Relaxed structures from a DFT study of these cases:
- solid Zr(C13H19)(C7H7) (C13H19 has SMILES C=C(C)[CH-]C1=CCC2CC1C2(C)C, C7H7 has SMILES C1=CC=C[CH-]C=C1); molecular crystal, 4 formula units per primitive cell
- gaseous Zr(C13H19)(C7H7) (C13H19 has SMILES C=C(C)[CH-]C1=CCC2CC1C2(C)C, C7H7 has SMILES C1=CC=C[CH-]C=C1); 4 formula units per primitive cell

They can include metastable forms, forms that only their symmetry keeps from distorting, and reference structures, such as a clean host or a free molecule. Many lattices were held, and may come from another functional.

The crystal (Zr(C13H19)(C7H7)), relaxed in rev-vdW-DF2 with the lattice free:
{"group": "P2_12_12_1", "cell": {"a": 7.998, "b": 11.028, "c": 18.612}, "sites": [["C", "4a", 0.0093, 0.2561, 0.8238], ["C", "4a", 0.0576, 0.75, 0.016], ["C", "4a", 0.07, 0.1, 0.2098], ["C", "4a", 0.0736, 0.9722, 0.6815], ["C", "4a", 0.0958, 0.6445, 0.9745], ["C", "4a", 0.1029, 0.8579, 0.4127], ["C", "4a", 0.1081, 0.0355, 0.28], ["C", "4a", 0.1082, 0.7788, 0.0878], ["C", "4a", 0.1194, 0.845, 0.7066], ["C", "4a", 0.1556, 0.8213, 0.7888], ["C", "4a", 0.1742, 0.0906, 0.0022], ["C", "4a", 0.18, 0.5373, 0.9968], ["C", "4a", 0.1928, 0.9766, 0.8864], ["C", "4a", 0.1937, 0.7042, 0.138], ["C", "4a", 0.197, 0.201, 0.1948], ["C", "4a", 0.2176, 0.2774, 0.2642], ["C", "4a", 0.2439, 0.9263, 0.4296], ["C", "4a", 0.2446, 0.4174, 0.6289], ["C", "4a", 0.2497, 0.9301, 0.8188], ["C", "4a", 0.25, 0.5089, 0.066], ["H", "4a", 0.0132, 0.2629, 0.883], ["H", "4a", 0.0153, 0.6608, 0.6899], ["H", "4a", 0.0288, 0.3143, 0.5089], ["H", "4a", 0.0379, 0.6413, 0.9214], ["H", "4a", 0.0504, 0.7945, 0.8235], ["H", "4a", 0.0512, 0.9462, 0.2858], ["H", "4a", 0.0515, 0.135, 0.9951], ["H", "4a", 0.0549, 0.7942, 0.4526], ["H", "4a", 0.0563, 0.863, 0.1094], ["H", "4a", 0.0581, 0.4927, 0.8052], ["H", "4a", 0.0583, 0.638, 0.2902], ["H", "4a", 0.0641, 0.8408, 0.3576], ["H", "4a", 0.0719, 0.0331, 0.1654], ["H", "4a", 0.0855, 0.978, 0.6225], ["H", "4a", 0.0856, 0.9285, 0.9089], ["H", "4a", 0.1063, 0.2901, 0.2982], ["H", "4a", 0.1359, 0.2784, 0.8041], ["H", "4a", 0.1508, 0.0039, 0.0297], ["H", "4a", 0.1522, 0.0436, 0.7051], ["H", "4a", 0.1713, 0.2483, 0.1439], ["H", "4a", 0.1783, 0.4622, 0.9584], ["H", "4a", 0.1933, 0.4601, 0.6771], ["H", "4a", 0.202, 0.74, 0.1927], ["H", "4a", 0.2039, 0.5837, 0.5724], ["H", "4a", 0.2226, 0.6344, 0.7547], ["H", "4a", 0.2491, 0.8513, 0.5372], ["Zr", "4a", 0.0216, 0.0835, 0.4127]]}

A free molecule (20 C, 26 H and 1 Zr atoms), relaxed in rev-vdW-DF2:
47
pbc="F F F"
H 4.116 0.866 -2.085
H 3.208 -0.238 -1.021
H 4.158 1.091 -0.323
H 3.483 3.457 -0.553
H 3.481 3.263 -2.321
H 2.058 3.942 -1.5
H -0.43 -2.084 4.03
H -0.13 -0.324 4.041
H 1.223 -1.464 4.229
H -0.828 1.711 -1.227
H 0.14 3.21 -1.4
H -0.047 -0.234 -2.916
H 1.68 -0.59 -2.844
H 1.267 1.869 -3.298
H 1.286 2.307 0.726
H 0.725 -2.79 0.587
H -0.111 -3.397 2.108
H -2.515 0.213 -2.161
H -3.198 1.634 -0.401
H -2.106 -2.125 -2.117
H -3.582 1.084 1.877
H -2.325 -3.623 -0.279
H -3.57 -1.062 2.905
H -2.982 -3.137 1.943
H 0.836 -1.704 -0.841
H 0.898 0.759 2.243
C 3.507 0.808 -1.167
C 2.853 3.188 -1.417
C 0.265 -1.295 3.708
C 0.191 2.121 -1.286
C 0.867 -0.055 -2.318
C 1.171 1.447 -2.284
C 1.184 1.679 -0.173
C 2.322 1.761 -1.263
C 0.251 -2.543 1.534
C -2.765 -0.285 -1.221
C -3.177 0.567 -0.167
C -2.506 -1.7 -1.195
C -3.393 0.239 1.211
C -2.643 -2.595 -0.1
C -3.399 -1.054 1.826
C -3.057 -2.301 1.245
C 0.72 -0.625 -0.917
C 0.796 -0.098 1.57
C 0.49 -1.344 2.209
C 0.936 0.22 0.179
Zr -1.351 -0.767 0.629
